Relaxed point defects in Hf2Pt2SnGe (R3m)

Each is one defect in a periodic cell, named by the atoms that it adds and removes. Nearby atoms may have rearranged, and its site needn't be the most stable one. Unless it was free, the lattice is the bulk crystal's, which may come from another functional.

Hf in place of one Pt atom (Ge8Hf17Pt15Sn8, charge -2, atomic moments summing to 1.9 μB), loosely relaxed in r2SCAN+rVV10:
48
Lattice="2.1997 -6.35 7.196 -6.5991 1.27 7.196 -8.7988 -7.62 0" pbc="T T T"
Ge -6.619 -6.376 1.786
Ge -4.402 -2.539 1.771
Hf -8.834 -7.579 2.646
Pt -2.227 -3.871 2.664
Pt -6.555 -3.764 2.656
Hf -4.412 -5.099 3.539
Hf -6.557 -8.919 3.558
Hf -8.778 -4.976 3.581
Hf -2.255 -1.343 3.556
Sn -6.589 -11.439 5.39
Sn -8.804 -7.637 5.408
Sn -4.404 -7.632 5.402
Sn -6.595 -3.835 5.391
Sn -2.226 -3.812 5.399
Sn -4.385 -0.01 5.376
Pt -2.187 -8.886 6.348
Pt -4.403 -5.093 6.345
Pt -0.019 -5.066 6.291
Pt -6.594 -1.305 6.286
Pt -11.017 -8.91 6.394
Pt -6.574 -8.911 6.39
Pt -8.785 -5.063 6.397
Hf -8.803 -10.162 7.243
Hf -4.375 -10.185 7.237
Hf -10.986 -6.356 7.241
Hf -6.6 -6.364 7.244
Hf -2.194 -6.34 7.227
Hf -8.777 -2.534 7.245
Hf -4.424 -2.548 7.245
Ge -8.822 -12.693 8.961
Ge -11.012 -8.894 8.992
Ge -6.608 -8.88 8.99
Ge -8.802 -5.093 8.991
Ge -4.417 -5.088 8.968
Ge -6.608 -1.228 8.988
Pt -2.244 -6.347 9.841
Pt -8.817 -10.085 9.861
Pt -10.943 -6.356 9.864
Pt -6.591 -6.339 9.86
Pt -4.376 -2.593 9.854
Hf -10.975 -11.43 10.718
Hf -4.396 -7.612 10.738
Hf -6.597 -3.797 10.729
Hf -8.782 -7.603 10.757
Sn -8.778 -10.151 12.59
Sn -6.605 -6.347 12.583
Pt -10.949 -11.424 13.487
Hf -4.372 -5.106 14.338

Hf in place of one Pt atom (Ge8Hf17Pt15Sn8, charge -4), relaxed in r2SCAN+rVV10:
48
Lattice="2.1997 -6.35 7.196 -6.5991 1.27 7.196 -8.7988 -7.62 0" pbc="T T T"
Ge -6.704 -6.404 1.837
Ge -4.386 -2.545 1.784
Hf -8.921 -7.592 2.57
Pt -2.232 -3.887 2.665
Pt -6.55 -3.771 2.66
Hf -6.565 -8.915 3.55
Hf -4.429 -5.108 3.537
Hf -8.78 -4.985 3.566
Hf -2.257 -1.347 3.584
Sn -8.8 -7.629 5.321
Sn -6.582 -11.437 5.388
Sn -4.399 -7.644 5.408
Sn -6.605 -3.844 5.393
Sn -2.238 -3.798 5.393
Sn -4.383 -0.012 5.373
Pt -4.4 -5.097 6.346
Pt -0.025 -5.055 6.28
Pt -6.588 -1.315 6.281
Pt -11.008 -8.891 6.413
Pt -6.578 -8.911 6.391
Pt -2.176 -8.89 6.355
Pt -8.778 -5.081 6.404
Hf -4.374 -10.195 7.249
Hf -8.806 -10.148 7.229
Hf -15.326 -6.377 7.156
Hf -6.607 -6.38 7.235
Hf -2.184 -6.336 7.231
Hf -4.427 -2.545 7.247
Hf -10.984 -6.352 7.254
Hf -8.757 -2.535 7.256
Ge -8.83 -12.667 8.954
Ge -11.02 -8.88 9.006
Ge -6.595 -8.884 8.999
Ge -8.792 -5.103 8.997
Ge -4.418 -5.09 8.964
Ge -6.601 -1.199 9.015
Pt -2.251 -6.336 9.841
Pt -4.375 -2.597 9.848
Pt -8.823 -10.068 9.852
Pt -10.936 -6.355 9.875
Pt -6.583 -6.343 9.859
Hf -10.967 -11.427 10.717
Hf -4.386 -7.618 10.738
Hf -6.596 -3.79 10.724
Hf -8.772 -7.601 10.764
Sn -8.754 -10.153 12.585
Sn -6.589 -6.339 12.586
Pt -10.934 -11.413 13.49

Hf in place of one Pt atom (Ge8Hf17Pt15Sn8, charge -1, atomic moments summing to 2.5 μB), loosely relaxed in r2SCAN+rVV10:
48
Lattice="2.1997 -6.35 7.196 -6.5991 1.27 7.196 -8.7988 -7.62 0" pbc="T T T"
Ge -6.612 -6.377 1.788
Ge -4.395 -2.542 1.766
Hf -8.858 -7.55 2.65
Pt -2.223 -3.881 2.662
Pt -6.553 -3.761 2.659
Hf -4.408 -5.098 3.539
Hf -6.548 -8.922 3.555
Hf -8.782 -4.914 3.605
Hf -2.282 -1.384 3.573
Sn -6.594 -11.433 5.393
Sn -8.799 -7.642 5.408
Sn -4.401 -7.633 5.402
Sn -6.583 -3.833 5.397
Sn -2.221 -3.828 5.402
Sn -4.374 -0.013 5.374
Pt -4.4 -5.096 6.348
Pt -0.015 -5.072 6.286
Pt -6.589 -1.302 6.29
Pt -11.013 -8.916 6.388
Pt -6.574 -8.911 6.385
Pt -2.185 -8.89 6.35
Pt -8.785 -5.065 6.385
Hf -8.8 -10.165 7.244
Hf -4.376 -10.181 7.239
Hf -10.98 -6.356 7.24
Hf -6.597 -6.365 7.244
Hf -2.195 -6.345 7.227
Hf -4.414 -2.552 7.241
Hf -8.774 -2.543 7.242
Ge -8.846 -12.671 8.954
Ge -11.013 -8.889 8.988
Ge -6.605 -8.875 8.985
Ge -8.801 -5.1 8.991
Ge -4.414 -5.088 8.97
Ge -6.609 -1.207 8.998
Pt -2.241 -6.354 9.846
Pt -8.825 -10.085 9.863
Pt -10.956 -6.359 9.863
Pt -6.588 -6.346 9.858
Pt -4.381 -2.577 9.857
Hf -10.988 -11.428 10.723
Hf -4.394 -7.614 10.742
Hf -6.593 -3.809 10.73
Hf -8.785 -7.603 10.755
Sn -8.79 -10.147 12.593
Sn -6.608 -6.354 12.582
Pt -10.953 -11.43 13.49
Hf -4.358 -5.114 14.292

Hf in place of one Pt atom (Ge8Hf17Pt15Sn8, charge -3, atomic moments summing to 0.8 μB), loosely relaxed in r2SCAN+rVV10:
48
Lattice="2.1997 -6.35 7.196 -6.5991 1.27 7.196 -8.7988 -7.62 0" pbc="T T T"
Ge -6.628 -6.37 1.799
Ge -4.399 -2.537 1.783
Hf -8.834 -7.6 2.609
Pt -2.235 -3.869 2.666
Pt -6.555 -3.77 2.659
Hf -6.584 -8.903 3.539
Hf -4.424 -5.104 3.543
Hf -8.774 -5.033 3.562
Hf -2.23 -1.313 3.556
Sn -6.587 -11.436 5.387
Sn -8.807 -7.631 5.391
Sn -4.401 -7.638 5.405
Sn -6.604 -3.839 5.391
Sn -2.235 -3.802 5.394
Sn -4.389 -0.01 5.376
Pt -2.184 -8.886 6.35
Pt -4.401 -5.095 6.348
Pt -0.032 -5.055 6.285
Pt -6.595 -1.314 6.289
Pt -11.013 -8.906 6.4
Pt -6.576 -8.907 6.388
Pt -8.784 -5.068 6.405
Hf -8.8 -10.16 7.24
Hf -4.372 -10.187 7.242
Hf -10.984 -6.357 7.246
Hf -6.606 -6.369 7.238
Hf -2.185 -6.335 7.233
Hf -4.425 -2.549 7.245
Hf -8.773 -2.527 7.25
Ge -8.826 -12.69 8.964
Ge -11.008 -8.894 8.999
Ge -6.602 -8.884 8.993
Ge -8.804 -5.092 8.996
Ge -4.419 -5.09 8.967
Ge -6.602 -1.235 8.993
Pt -2.256 -6.341 9.843
Pt -8.814 -10.089 9.859
Pt -10.943 -6.36 9.869
Pt -6.594 -6.339 9.856
Pt -4.374 -2.592 9.852
Hf -10.971 -11.431 10.722
Hf -4.402 -7.614 10.743
Hf -6.601 -3.794 10.726
Hf -8.777 -7.608 10.762
Sn -8.763 -10.153 12.587
Sn -6.598 -6.339 12.583
Pt -10.938 -11.416 13.492
Hf -4.367 -5.091 14.34

Hf in place of one Sn atom (Ge8Hf17Pt16Sn7, charge -2, atomic moments summing to 1.5 μB), loosely relaxed in r2SCAN+rVV10:
48
Lattice="2.1997 -6.35 7.196 -6.5991 1.27 7.196 -8.7988 -7.62 0" pbc="T T T"
Ge -6.608 -6.366 1.774
Ge -4.395 -2.532 1.814
Pt -8.798 -7.618 2.542
Pt -6.567 -3.823 2.679
Pt -2.191 -3.809 2.681
Hf -6.639 -8.865 3.553
Hf -8.79 -5.128 3.554
Hf -4.389 -5.085 3.58
Hf -2.161 -1.237 3.554
Sn -6.598 -11.401 5.404
Hf -8.789 -7.624 5.359
Sn -4.421 -7.641 5.433
Sn -6.623 -3.831 5.409
Sn -2.218 -3.78 5.411
Sn -4.384 -0.021 5.397
Pt -0.011 -5.076 6.32
Pt -6.6 -1.284 6.329
Pt -10.979 -8.867 6.382
Pt -6.626 -8.886 6.404
Pt -2.191 -8.886 6.371
Pt -8.796 -5.116 6.395
Pt -4.399 -5.083 6.364
Hf -2.199 -6.338 7.243
Hf -8.811 -10.153 7.273
Hf -4.366 -10.182 7.259
Hf -10.989 -6.352 7.273
Hf -6.607 -6.365 7.275
Hf -4.421 -2.555 7.252
Hf -8.789 -2.522 7.264
Ge -8.796 -12.7 8.963
Ge -11.028 -8.89 9.018
Ge -6.593 -8.914 9.023
Ge -8.808 -5.069 9.017
Ge -4.412 -5.08 9.002
Ge -6.611 -1.255 8.967
Pt -8.805 -10.153 9.897
Pt -6.594 -6.352 9.896
Pt -10.98 -6.345 9.906
Pt -2.205 -6.328 9.862
Pt -4.412 -2.552 9.868
Hf -4.39 -7.63 10.75
Hf -10.995 -11.421 10.755
Hf -8.796 -7.624 10.77
Hf -6.602 -3.804 10.756
Sn -8.77 -10.165 12.617
Sn -6.61 -6.355 12.6
Pt -10.989 -11.429 13.518
Hf -4.397 -5.078 14.35

Hf in place of one Sn atom (Ge8Hf17Pt16Sn7, charge -4, atomic moments summing to 1.6 μB), loosely relaxed in r2SCAN+rVV10:
48
Lattice="2.1997 -6.35 7.196 -6.5991 1.27 7.196 -8.7988 -7.62 0" pbc="T T T"
Ge -6.622 -6.391 1.803
Ge -4.397 -2.532 1.817
Pt -8.841 -7.652 2.519
Pt -6.567 -3.818 2.683
Pt -2.203 -3.819 2.693
Hf -6.661 -8.827 3.594
Hf -8.764 -5.163 3.588
Hf -4.422 -5.107 3.596
Hf -2.175 -1.248 3.554
Sn -6.595 -11.4 5.397
Hf -8.749 -7.605 5.359
Sn -4.439 -7.642 5.429
Sn -6.633 -3.848 5.419
Sn -2.217 -3.773 5.414
Sn -4.389 -0.032 5.388
Pt -0.01 -5.077 6.314
Pt -6.603 -1.288 6.324
Pt -2.188 -8.873 6.364
Pt -10.969 -8.848 6.368
Pt -8.837 -5.057 6.433
Pt -4.39 -5.083 6.367
Pt -6.576 -8.948 6.456
Hf -6.628 -6.373 7.231
Hf -2.199 -6.331 7.237
Hf -8.804 -10.151 7.264
Hf -4.348 -10.197 7.268
Hf -10.991 -6.345 7.269
Hf -4.418 -2.552 7.252
Hf -8.799 -2.507 7.274
Ge -8.801 -12.695 8.956
Ge -11.016 -8.882 9.004
Ge -6.586 -8.908 9.027
Ge -8.808 -5.069 9.019
Ge -4.411 -5.066 8.993
Ge -6.615 -1.265 8.976
Pt -8.786 -10.158 9.892
Pt -10.962 -6.361 9.897
Pt -6.587 -6.333 9.881
Pt -2.207 -6.324 9.854
Pt -4.399 -2.534 9.866
Hf -4.391 -7.632 10.746
Hf -6.597 -3.788 10.75
Hf -10.988 -11.415 10.75
Hf -8.783 -7.624 10.752
Sn -8.779 -10.157 12.609
Sn -6.604 -6.346 12.585
Pt -10.992 -11.44 13.516
Hf -4.401 -5.082 14.336

Hf in place of one Sn atom (Ge8Hf17Pt16Sn7, charge -1, atomic moments summing to 0.8 μB), relaxed in r2SCAN+rVV10:
48
Lattice="2.1997 -6.35 7.196 -6.5991 1.27 7.196 -8.7988 -7.62 0" pbc="T T T"
Hf -8.799 -7.619 0.015
Ge -6.616 -6.368 1.785
Ge -4.404 -2.54 1.802
Pt -8.837 -7.6 2.664
Pt -6.566 -3.814 2.679
Pt -2.194 -3.821 2.665
Hf -8.803 -5.063 3.523
Hf -2.22 -1.264 3.522
Hf -6.625 -8.87 3.569
Hf -4.386 -5.09 3.569
Sn -6.597 -11.404 5.411
Hf -8.76 -7.643 5.381
Sn -4.419 -7.644 5.43
Sn -6.604 -3.82 5.406
Sn -2.206 -3.796 5.402
Sn -4.392 -0.014 5.403
Pt -10.929 -8.861 6.312
Pt -8.779 -5.159 6.318
Pt 0.001 -5.088 6.332
Pt -6.595 -1.277 6.348
Pt -6.634 -8.878 6.427
Pt -2.189 -8.891 6.368
Pt -4.389 -5.08 6.359
Hf -2.2 -6.344 7.241
Hf -8.786 -2.537 7.249
Hf -4.4 -2.549 7.245
Hf -8.803 -10.183 7.285
Hf -4.369 -10.183 7.261
Hf -10.988 -6.354 7.257
Hf -6.573 -6.352 7.287
Ge -8.82 -12.693 8.976
Ge -11.03 -8.888 8.993
Ge -6.594 -8.895 9.026
Ge -8.803 -5.076 8.987
Ge -4.412 -5.072 9
Ge -6.607 -1.253 8.976
Pt -8.818 -10.14 9.898
Pt -10.982 -6.346 9.89
Pt -6.595 -6.347 9.901
Pt -2.223 -6.329 9.863
Pt -4.413 -2.543 9.864
Hf -11.007 -11.418 10.759
Hf -8.8 -7.615 10.77
Hf -4.395 -7.626 10.759
Hf -6.599 -3.804 10.756
Sn -8.784 -10.165 12.618
Sn -6.603 -6.357 12.607
Pt -10.999 -11.436 13.534

Hf in place of one Sn atom (Ge8Hf17Pt16Sn7, charge -3, atomic moments summing to 2.2 μB), relaxed in r2SCAN+rVV10:
48
Lattice="2.1997 -6.35 7.196 -6.5991 1.27 7.196 -8.7988 -7.62 0" pbc="T T T"
Ge -6.617 -6.381 1.789
Ge -4.4 -2.533 1.813
Pt -8.826 -7.641 2.546
Pt -6.566 -3.819 2.684
Pt -2.198 -3.812 2.69
Hf -6.646 -8.847 3.582
Hf -8.778 -5.144 3.583
Hf -4.406 -5.099 3.588
Hf -2.173 -1.244 3.557
Sn -6.596 -11.411 5.4
Hf -8.759 -7.606 5.361
Sn -4.429 -7.643 5.43
Sn -6.626 -3.831 5.416
Sn -2.218 -3.78 5.413
Sn -4.387 -0.023 5.393
Pt -0.012 -5.079 6.317
Pt -6.599 -1.279 6.328
Pt -10.973 -8.86 6.365
Pt -6.587 -8.934 6.429
Pt -2.19 -8.877 6.366
Pt -8.818 -5.056 6.421
Pt -4.397 -5.083 6.364
Hf -6.622 -6.372 7.243
Hf -2.201 -6.336 7.24
Hf -8.803 -10.152 7.263
Hf -4.356 -10.193 7.266
Hf -10.981 -6.346 7.265
Hf -4.416 -2.552 7.251
Hf -8.794 -2.506 7.272
Ge -8.801 -12.7 8.961
Ge -11.022 -8.886 9.004
Ge -6.588 -8.915 9.021
Ge -8.807 -5.066 9.015
Ge -4.416 -5.076 8.995
Ge -6.612 -1.26 8.971
Pt -8.796 -10.157 9.892
Pt -10.97 -6.352 9.897
Pt -6.593 -6.345 9.886
Pt -2.209 -6.329 9.858
Pt -4.406 -2.545 9.866
Hf -4.394 -7.63 10.747
Hf -10.991 -11.42 10.752
Hf -8.791 -7.626 10.756
Hf -6.601 -3.798 10.752
Sn -8.779 -10.157 12.612
Sn -6.607 -6.351 12.591
Pt -10.989 -11.438 13.519
Hf -4.4 -5.077 14.354

Hf in place of one Ge atom (Ge7Hf17Pt16Sn8, charge -2, atomic moments summing to 1.6 μB), loosely relaxed in r2SCAN+rVV10:
48
Lattice="2.1997 -6.35 7.196 -6.5991 1.27 7.196 -8.7988 -7.62 0" pbc="T T T"
Hf -8.785 -7.635 0.04
Ge -6.626 -6.346 1.8
Hf -4.391 -2.549 1.831
Pt -8.792 -7.628 2.655
Pt -2.102 -3.886 2.681
Pt -6.685 -3.844 2.664
Hf -6.596 -8.877 3.542
Hf -4.405 -5.093 3.538
Hf -2.19 -1.285 3.538
Hf -8.851 -5.116 3.567
Sn -6.595 -11.42 5.399
Sn -8.819 -7.636 5.387
Sn -4.396 -7.617 5.377
Sn -6.623 -3.818 5.378
Sn -2.188 -3.83 5.387
Sn -4.398 0.005 5.382
Pt -6.613 -8.876 6.332
Pt -2.2 -8.887 6.315
Pt -8.813 -5.106 6.342
Pt 0.033 -5.086 6.348
Pt -11.001 -8.903 6.353
Pt -4.413 -5.072 6.35
Pt -6.578 -1.273 6.356
Hf -8.797 -10.165 7.231
Hf -4.422 -10.16 7.231
Hf -11.006 -6.356 7.226
Hf -6.598 -6.349 7.226
Hf -2.194 -6.323 7.232
Hf -8.772 -2.561 7.24
Hf -4.397 -2.544 7.235
Ge -8.806 -12.687 8.988
Ge -11.007 -8.89 8.972
Ge -6.62 -8.908 8.984
Ge -8.788 -5.094 8.988
Ge -4.392 -5.061 8.99
Ge -6.593 -1.29 9.001
Pt -11.001 -6.367 9.835
Pt -6.595 -6.357 9.839
Pt -8.805 -10.152 9.852
Pt -2.19 -6.26 9.867
Pt -4.374 -2.519 9.863
Hf -8.795 -7.615 10.689
Hf -4.395 -7.61 10.734
Hf -10.986 -11.379 10.776
Hf -6.525 -3.847 10.765
Sn -8.802 -10.142 12.59
Sn -6.6 -6.373 12.584
Pt -10.994 -11.433 13.548

Hf in place of one Ge atom (Ge7Hf17Pt16Sn8, charge -4, atomic moments summing to 2.9 μB), relaxed in r2SCAN+rVV10:
48
Lattice="2.1997 -6.35 7.196 -6.5991 1.27 7.196 -8.7988 -7.62 0" pbc="T T T"
Hf -8.787 -7.645 0.045
Ge -6.639 -6.347 1.805
Hf -4.415 -2.557 1.843
Pt -8.808 -7.656 2.662
Pt -6.786 -3.923 2.688
Pt -2.059 -3.888 2.665
Hf -6.595 -8.868 3.544
Hf -4.42 -5.035 3.53
Hf -8.901 -5.146 3.583
Hf -2.242 -1.307 3.554
Sn -6.591 -11.415 5.409
Sn -8.826 -7.644 5.391
Sn -4.385 -7.607 5.37
Sn -6.632 -3.823 5.375
Sn -2.184 -3.834 5.38
Sn -4.4 0.01 5.373
Pt -6.611 -8.872 6.327
Pt -2.17 -8.882 6.251
Pt -10.996 -8.899 6.368
Pt -8.811 -5.119 6.354
Pt -4.413 -5.064 6.355
Pt 0.034 -5.094 6.35
Pt -6.567 -1.28 6.36
Hf -8.795 -10.166 7.231
Hf -6.579 -6.354 7.227
Hf -2.215 -6.351 7.239
Hf -11.014 -6.344 7.238
Hf -8.786 -2.567 7.231
Hf -4.392 -2.543 7.224
Hf -4.397 -10.121 7.264
Ge -8.814 -12.687 8.98
Ge -11.009 -8.877 8.973
Ge -6.617 -8.918 8.989
Ge -8.781 -5.085 8.989
Ge -4.372 -5.064 8.994
Ge -6.588 -1.293 8.999
Pt -8.82 -10.142 9.846
Pt -10.998 -6.357 9.836
Pt -6.579 -6.353 9.832
Pt -2.162 -6.186 9.866
Pt -4.373 -2.506 9.859
Hf -4.343 -7.659 10.69
Hf -8.781 -7.604 10.68
Hf -10.989 -11.353 10.788
Hf -6.506 -3.854 10.761
Sn -8.804 -10.139 12.6
Sn -6.57 -6.376 12.571
Pt -10.997 -11.426 13.56

Hf in place of one Ge atom (Ge7Hf17Pt16Sn8, charge -3, atomic moments summing to 2.2 μB), relaxed in r2SCAN+rVV10:
48
Lattice="2.1997 -6.35 7.196 -6.5991 1.27 7.196 -8.7988 -7.62 0" pbc="T T T"
Hf -8.787 -7.642 0.043
Ge -6.639 -6.351 1.803
Hf -4.398 -2.555 1.875
Pt -8.806 -7.651 2.657
Pt -6.76 -3.89 2.651
Pt -2.047 -3.91 2.653
Hf -6.596 -8.868 3.54
Hf -4.412 -5.035 3.54
Hf -2.238 -1.314 3.546
Hf -8.883 -5.136 3.573
Sn -6.593 -11.415 5.398
Sn -8.827 -7.641 5.385
Sn -4.39 -7.611 5.377
Sn -6.627 -3.822 5.363
Sn -2.185 -3.828 5.367
Sn -4.398 0.006 5.365
Pt -6.614 -8.872 6.326
Pt -2.197 -8.883 6.345
Pt -8.815 -5.109 6.346
Pt 0.038 -5.084 6.347
Pt -10.999 -8.899 6.364
Pt -4.413 -5.071 6.354
Pt -6.573 -1.275 6.359
Hf -8.797 -10.163 7.232
Hf -4.428 -10.16 7.239
Hf -11.01 -6.353 7.234
Hf -6.592 -6.348 7.227
Hf -2.191 -6.314 7.227
Hf -8.763 -2.566 7.236
Hf -4.394 -2.543 7.218
Ge -8.809 -12.686 8.985
Ge -11.004 -8.876 8.975
Ge -6.625 -8.914 8.982
Ge -8.781 -5.095 8.991
Ge -4.382 -5.06 8.99
Ge -6.586 -1.293 8.999
Pt -10.997 -6.355 9.84
Pt -6.578 -6.367 9.839
Pt -2.186 -6.204 9.842
Pt -8.814 -10.139 9.854
Pt -4.368 -2.506 9.857
Hf -8.787 -7.603 10.699
Hf -4.351 -7.647 10.734
Hf -10.987 -11.36 10.779
Hf -6.5 -3.86 10.761
Sn -8.805 -10.135 12.6
Sn -6.591 -6.379 12.586
Pt -10.996 -11.435 13.55

Hf in place of one Ge atom (Ge7Hf17Pt16Sn8, charge -5, atomic moments summing to 3.5 μB), relaxed in r2SCAN+rVV10:
48
Lattice="2.1997 -6.35 7.196 -6.5991 1.27 7.196 -8.7988 -7.62 0" pbc="T T T"
Hf -0.001 -0.037 0.06
Ge -6.645 -6.337 1.811
Hf -4.396 -2.553 1.825
Pt -8.808 -7.652 2.666
Pt -6.791 -3.914 2.709
Pt -2.019 -3.95 2.708
Hf -6.602 -8.865 3.545
Hf -4.41 -5.023 3.503
Hf -2.266 -1.327 3.5
Hf -8.903 -5.147 3.587
Sn -6.581 -11.407 5.42
Sn -8.836 -7.645 5.39
Sn -4.397 -7.593 5.355
Sn -6.639 -3.821 5.396
Sn -2.18 -3.845 5.394
Sn -4.404 0.008 5.382
Pt -2.19 -8.871 6.142
Pt -6.61 -8.868 6.33
Pt -10.999 -8.898 6.368
Pt -8.818 -5.111 6.359
Pt -4.405 -5.067 6.358
Pt 0.046 -5.095 6.357
Pt -6.571 -1.284 6.367
Hf -8.794 -10.165 7.228
Hf -11.017 -6.337 7.234
Hf -6.58 -6.35 7.223
Hf -4.392 -2.547 7.225
Hf -4.357 -10.114 7.273
Hf -2.182 -6.395 7.258
Hf -8.835 -2.523 7.268
Ge -8.825 -12.691 8.987
Ge -11.008 -8.876 8.968
Ge -6.607 -8.919 8.983
Ge -8.776 -5.093 8.989
Ge -4.368 -5.063 8.988
Ge -6.605 -1.305 9.004
Pt -8.815 -10.142 9.839
Pt -11.016 -6.356 9.825
Pt -6.564 -6.363 9.825
Pt -2.19 -6.145 9.899
Pt -4.366 -2.499 9.863
Hf -8.788 -7.598 10.645
Hf -4.329 -7.662 10.695
Hf -10.99 -11.336 10.8
Hf -6.479 -3.871 10.774
Sn -8.808 -10.138 12.594
Sn -6.565 -6.381 12.561
Pt -11.004 -11.431 13.57

Sn in place of one Pt atom (Ge8Hf16Pt15Sn9, charge -2), loosely relaxed in r2SCAN+rVV10:
48
Lattice="2.1997 -6.35 7.196 -6.5991 1.27 7.196 -8.7988 -7.62 0" pbc="T T T"
Ge -6.613 -6.322 1.694
Pt -8.775 -7.609 2.548
Pt -6.649 -3.836 2.579
Pt -2.118 -3.845 2.567
Hf -2.193 -1.219 3.436
Hf -6.592 -8.891 3.458
Hf -4.382 -5.255 3.477
Hf -8.821 -5.077 3.458
Ge -4.376 -2.715 4.026
Sn -6.597 -11.419 5.286
Sn -8.805 -7.627 5.295
Sn -2.123 -3.858 5.333
Sn -6.686 -3.846 5.327
Sn -4.388 0.066 5.29
Sn -4.287 -7.717 5.35
Pt -6.606 -8.884 6.245
Pt 0.056 -5.099 6.246
Pt -6.602 -1.244 6.228
Pt -10.974 -8.886 6.276
Pt -8.83 -5.101 6.261
Pt -4.422 -5.085 6.273
Hf -2.195 -6.429 7.031
Hf -4.322 -10.099 7.053
Hf -6.598 -6.368 7.132
Hf -11.005 -6.337 7.133
Hf -8.885 -2.481 7.057
Hf -4.407 -2.533 7.096
Hf -8.767 -10.162 7.151
Sn -2.197 -8.849 8.495
Ge -8.796 -12.67 8.861
Ge -11 -8.914 8.881
Ge -6.588 -8.901 8.892
Ge -8.809 -5.097 8.881
Ge -4.4 -5.06 8.873
Ge -6.612 -1.287 8.877
Pt -11.014 -6.445 9.726
Pt -2.188 -6.191 9.732
Pt -4.409 -2.537 9.738
Pt -8.777 -10.146 9.76
Pt -6.622 -6.366 9.75
Hf -4.408 -7.547 10.632
Hf -6.579 -3.858 10.646
Hf -10.975 -11.36 10.657
Hf -8.82 -7.615 10.789
Sn -8.808 -10.01 12.534
Sn -6.732 -6.417 12.525
Pt -10.995 -11.406 13.452
Hf -4.393 -5.083 14.326

Sn in place of one Pt atom (Ge8Hf16Pt15Sn9, charge -4), loosely relaxed in r2SCAN+rVV10:
48
Lattice="2.1997 -6.35 7.196 -6.5991 1.27 7.196 -8.7988 -7.62 0" pbc="T T T"
Hf -8.65 -7.469 0.323
Ge -6.503 -6.332 1.731
Ge -4.454 -2.564 1.719
Pt -6.555 -3.735 2.645
Pt -2.209 -3.958 2.666
Sn -9.544 -8.061 2.805
Hf -6.767 -8.64 3.315
Hf -8.652 -5.402 3.263
Hf -4.441 -5.109 3.544
Hf -2.86 -1.653 3.815
Sn -6.559 -11.372 5.344
Sn -4.386 -7.645 5.367
Sn -6.63 -3.847 5.36
Sn -8.761 -7.616 5.455
Sn -2.158 -3.909 5.451
Sn -4.485 0.089 5.481
Pt -2.153 -8.888 6.339
Pt 0.069 -5.061 6.294
Pt -6.596 -1.306 6.348
Pt -10.991 -8.906 6.425
Pt -6.536 -8.869 6.364
Pt -8.763 -5.094 6.386
Pt -4.379 -5.097 6.352
Hf -4.372 -10.175 7.219
Hf -8.747 -10.115 7.215
Hf -6.556 -6.352 7.241
Hf -10.987 -6.349 7.245
Hf -4.381 -2.547 7.211
Hf -2.164 -6.333 7.251
Hf -8.769 -2.57 7.255
Ge -8.927 -12.509 8.873
Ge -6.532 -1.502 8.915
Ge -10.968 -8.86 9.04
Ge -6.566 -8.893 8.985
Ge -8.757 -5.142 8.972
Ge -4.412 -5.033 8.967
Pt -8.731 -10.072 9.842
Pt -2.301 -6.269 9.846
Pt -4.326 -2.533 9.844
Pt -10.851 -6.364 9.865
Pt -6.54 -6.341 9.87
Hf -10.943 -11.369 10.7
Hf -6.547 -3.811 10.725
Hf -8.717 -7.607 10.769
Hf -4.378 -7.618 10.784
Sn -8.671 -10.175 12.529
Sn -6.529 -6.316 12.634
Pt -10.905 -11.35 13.424

Sn in place of one Pt atom (Ge8Hf16Pt15Sn9, charge -6), loosely relaxed in r2SCAN+rVV10:
48
Lattice="2.1997 -6.35 7.196 -6.5991 1.27 7.196 -8.7988 -7.62 0" pbc="T T T"
Hf -8.792 -7.303 0.583
Ge -6.543 -6.215 1.777
Ge -4.422 -2.433 1.823
Sn -0.067 -2.196 1.866
Pt -6.58 -3.676 2.644
Pt -2.369 -3.71 2.737
Hf -8.786 -5.562 3.24
Hf -6.883 -8.507 3.459
Hf -1.914 -0.821 3.488
Hf -4.465 -5.034 3.587
Sn -6.733 -3.842 5.295
Sn -6.62 -11.328 5.367
Sn -4.425 -7.586 5.401
Sn -8.774 -7.444 5.432
Sn -2.191 -3.661 5.397
Sn -4.426 0.089 5.443
Pt -6.6 -1.298 6.247
Pt -2.219 -8.824 6.35
Pt -4.34 -5.055 6.316
Pt -10.925 -8.76 6.424
Pt -6.589 -8.782 6.393
Pt -0.001 -4.968 6.402
Pt -8.835 -4.981 6.545
Hf -4.314 -2.469 7.14
Hf -4.431 -10.099 7.24
Hf -8.765 -10.06 7.267
Hf -11.042 -6.261 7.275
Hf -2.147 -6.283 7.266
Hf -6.577 -6.234 7.299
Hf -8.847 -2.435 7.308
Ge -6.368 -3.507 8.267
Ge -8.852 -12.566 9.027
Ge -6.614 -8.873 9.031
Ge -4.289 -5.088 9.031
Ge -11.039 -8.834 9.056
Ge -8.883 -5.025 9.103
Pt -8.809 -10.037 9.891
Pt -10.979 -6.328 9.898
Pt -6.603 -6.313 9.938
Pt -2.19 -6.292 9.899
Pt -4.352 -2.534 9.871
Hf -10.965 -11.349 10.79
Hf -8.79 -7.559 10.791
Hf -4.394 -7.559 10.776
Hf -6.712 -3.73 10.848
Sn -8.733 -10.123 12.585
Sn -6.545 -6.245 12.685
Pt -11.001 -11.323 13.513
